Relaxed crystal structures

LaMg (Pm-3m), relaxed in r2SCAN:
{"group": "Pm-3m", "cell": {"a": 3.98}, "sites": [["La", "1a", 0, 0, 0], ["Mg", "1b", 0.5, 0.5, 0.5]]}

LaZn (Pm-3m), relaxed in r2SCAN:
{"group": "Pm-3m", "cell": {"a": 3.753}, "sites": [["La", "1a", 0, 0, 0], ["Zn", "1b", 0.5, 0.5, 0.5]]}

LaBe (P63/mmc), relaxed in r2SCAN:
{"group": "P6_3/mmc", "cell": {"a": 5.012, "c": 4.158}, "sites": [["La", "2c", "1/3", "2/3", 0.25], ["Be", "2b", 0, 0, 0.25]]}

ScBe (Cmcm), relaxed in r2SCAN:
{"group": "Cmcm", "cell": {"a": 3.328, "b": 10.273, "c": 3.91}, "sites": [["Sc", "4c", 0, 0.1488, 0.25], ["Be", "4c", 0, 0.4419, 0.25]]}

LiLaAl2 (Fm-3m), relaxed in r2SCAN:
{"group": "Fm-3m", "cell": {"a": 7.136}, "sites": [["La", "4a", 0, 0, 0], ["Li", "4b", 0.5, 0.5, 0.5], ["Al", "8c", 0.25, 0.25, 0.25]]}

LaBe2Al (Cmmm), relaxed in r2SCAN:
{"group": "Cmmm", "cell": {"a": 4.43, "b": 8.045, "c": 4.617}, "sites": [["La", "2a", 0, 0, 0], ["Al", "2c", 0.5, 0, 0.5], ["Be", "4f", 0.25, 0.25, 0.5]]}

Li2LaSb (Fm-3m), relaxed in r2SCAN:
{"group": "Fm-3m", "cell": {"a": 6.957}, "sites": [["La", "4a", 0, 0, 0], ["Sb", "4b", 0.5, 0.5, 0.5], ["Li", "8c", 0.25, 0.25, 0.25]]}

LaSb (Fm-3m), relaxed in r2SCAN:
{"group": "Fm-3m", "cell": {"a": 6.563}, "sites": [["La", "4a", 0, 0, 0], ["Sb", "4b", 0.5, 0.5, 0.5]]}

Li2LaSb (Fm-3m), relaxed in PBE:
{"group": "Fm-3m", "cell": {"a": 6.969}, "sites": [["La", "4a", 0, 0, 0], ["Sb", "4b", 0.5, 0.5, 0.5], ["Li", "8c", 0.25, 0.25, 0.25]]}

LaMg2Al (F-43m), relaxed in r2SCAN:
{"group": "F-43m", "cell": {"a": 7.294}, "sites": [["La", "4a", 0, 0, 0], ["Mg", "4b", 0.5, 0.5, 0.5], ["Mg", "4c", 0.25, 0.25, 0.25], ["Al", "4d", 0.75, 0.75, 0.75]]}

LiLaBeSi (R3m), relaxed in r2SCAN:
{"group": "R3m", "cell": {"a": 3.99, "c": 16.43}, "sites": [["La", "3a", 0, 0, 0], ["Si", "3a", 0, 0, 0.795], ["Be", "3a", 0, 0, 0.4755], ["Li", "3a", 0, 0, 0.1959]]}

LaBe2Al (R3m), relaxed in r2SCAN:
{"group": "R3m", "cell": {"a": 3.922, "c": 16.596}, "sites": [["La", "3a", 0, 0, 0], ["Be", "3a", 0, 0, 0.8044], ["Be", "3a", 0, 0, 0.4796], ["Al", "3a", 0, 0, 0.1953]]}

LaBe2Al (R3m), relaxed in PBEsol:
{"group": "R3m", "cell": {"a": 3.881, "c": 16.339}, "sites": [["La", "3a", 0, 0, 0], ["Be", "3a", 0, 0, 0.8029], ["Be", "3a", 0, 0, 0.4789], ["Al", "3a", 0, 0, 0.1954]]}

LaBe2Al (R-3m), relaxed in r2SCAN:
{"group": "R-3m", "cell": {"a": 4.02, "c": 15.806}, "sites": [["La", "3a", 0, 0, 0], ["Al", "3b", 0, 0, 0.5], ["Be", "6c", 0, 0, 0.1943]]}
